Relaxed surfaces of CaIn2La3 (P4/mmm)

Miller indices refer to the conventional cell with roughly a = 3.8 Å, c = 12.9 Å. A slab's termination, or an adsorbate's site, needn't be the most stable one. Unless it was free, the lattice is the bulk crystal's, which may come from another functional.

A (001) slab (1 Ca, 2 In and 3 La atoms), relaxed in PBEsol with the first 2 atoms held:
6
Lattice="3.7108 0 0 0 3.7108 0 0 0 26.2943" pbc="T T F"
Ca 0 0 11.904
In 1.855 1.855 13.895
La 0 0 7.918
In 1.855 1.855 9.896
La 0 0 15.957
La 1.855 1.855 18.444

A (110) slab (5 Ca, 10 In and 15 La atoms), relaxed in PBEsol:
30
Lattice="5.2479 0 0 0 13.1409 0 0 0 26.1357" pbc="T T F"
Ca 2.624 0 7.648
In 0 2.113 7.889
La 2.624 4.091 7.863
La 2.624 9.05 7.863
In 0 11.028 7.889
La 0 6.57 8.314
In 2.624 1.988 10.339
In 2.624 11.153 10.339
Ca 0 0 10.418
La 0 4.131 10.533
La 0 9.01 10.533
La 2.624 6.57 10.57
Ca 2.624 0 13.068
In 0 1.948 13.068
La 2.624 4.012 13.068
La 0 6.57 13.068
La 2.624 9.129 13.068
In 0 11.193 13.068
La 0 4.131 15.603
La 2.624 6.57 15.566
La 0 9.01 15.603
Ca 0 0 15.718
In 2.624 1.988 15.797
In 2.624 11.153 15.797
La 0 6.57 17.821
In 0 2.113 18.247
In 0 11.028 18.247
La 2.624 4.091 18.272
La 2.624 9.05 18.272
Ca 2.624 0 18.488

A (103) slab (5 Ca, 10 In and 15 La atoms), relaxed in PBEsol with the first 6 atoms held:
30
Lattice="3.7108 0 0 0 17.2225 0 0 0 27.3487" pbc="T T F"
In 1.855 12.745 13.545
La 0 15.541 13.483
La 1.855 1.415 13.674
Ca 0 10.027 13.674
In 1.855 7.308 13.803
La 0 4.512 13.866
Ca 0 14.88 7.86
La 0 3.096 7.985
In 1.855 0.297 8.061
La 1.855 6.006 8.161
In 1.855 12.191 8.207
La 0 9.515 8.258
In 1.855 15.419 10.594
La 0 0.968 10.782
In 1.855 9.959 10.939
Ca 0 12.692 10.895
La 1.855 3.964 10.978
La 0 7.108 10.975
In 1.855 10.094 16.409
La 0 12.945 16.373
La 1.855 16.089 16.371
Ca 0 7.362 16.454
La 0 1.863 16.567
In 1.855 4.634 16.755
In 1.855 7.862 19.142
La 0 10.538 19.091
La 1.855 14.048 19.188
In 1.855 2.533 19.288
La 0 16.958 19.363
Ca 0 5.173 19.489

A (111) slab (10 Ca, 20 In and 30 La atoms), relaxed in PBEsol:
60
Lattice="5.2479 0 0 0 26.8007 0 0 0 28.5057" pbc="T T F"
Ca 0 0.006 7.96
In 0 15.779 8.341
In 2.624 1.96 8.384
La 2.624 17.68 8.65
La 0 3.882 8.692
La 2.624 6.247 9.547
La 0 8.769 9.568
La 0 19.919 9.659
La 2.624 22.415 9.704
In 2.624 10.732 9.945
Ca 0 12.9 10.011
In 0 24.277 10.028
In 2.624 14.974 10.459
Ca 2.624 26.215 10.489
In 0 1.421 10.863
La 0 17.01 11.286
La 2.624 3.454 11.354
La 0 5.845 11.76
La 2.624 19.426 11.842
La 2.624 8.263 12.168
In 0 10.464 12.341
La 0 21.812 12.327
Ca 2.624 12.443 12.746
In 2.624 23.819 12.725
Ca 0 25.772 13.102
In 0 14.291 13.189
In 2.624 0.862 13.484
La 2.624 16.362 13.624
La 0 2.898 13.888
La 2.624 5.416 14.253
La 0 18.816 14.253
La 0 7.933 14.618
La 2.624 21.27 14.881
In 2.624 9.969 15.022
In 0 23.341 15.317
Ca 0 11.86 15.404
In 2.624 13.813 15.781
Ca 2.624 25.189 15.76
In 0 0.368 16.165
La 0 15.82 16.178
La 2.624 2.568 16.337
La 0 4.987 16.745
La 2.624 18.206 16.664
La 2.624 7.377 17.152
La 0 20.622 17.22
In 0 9.41 17.642
Ca 2.624 11.417 18.017
In 2.624 22.658 18.047
In 0 13.355 18.477
Ca 0 24.732 18.495
In 2.624 0.1 18.561
La 2.624 15.218 18.802
La 0 17.713 18.846
La 0 2.062 18.938
La 2.624 4.584 18.959
La 0 6.949 19.813
La 2.624 19.952 19.856
In 2.624 8.871 20.122
In 0 21.853 20.165
Ca 0 10.826 20.545
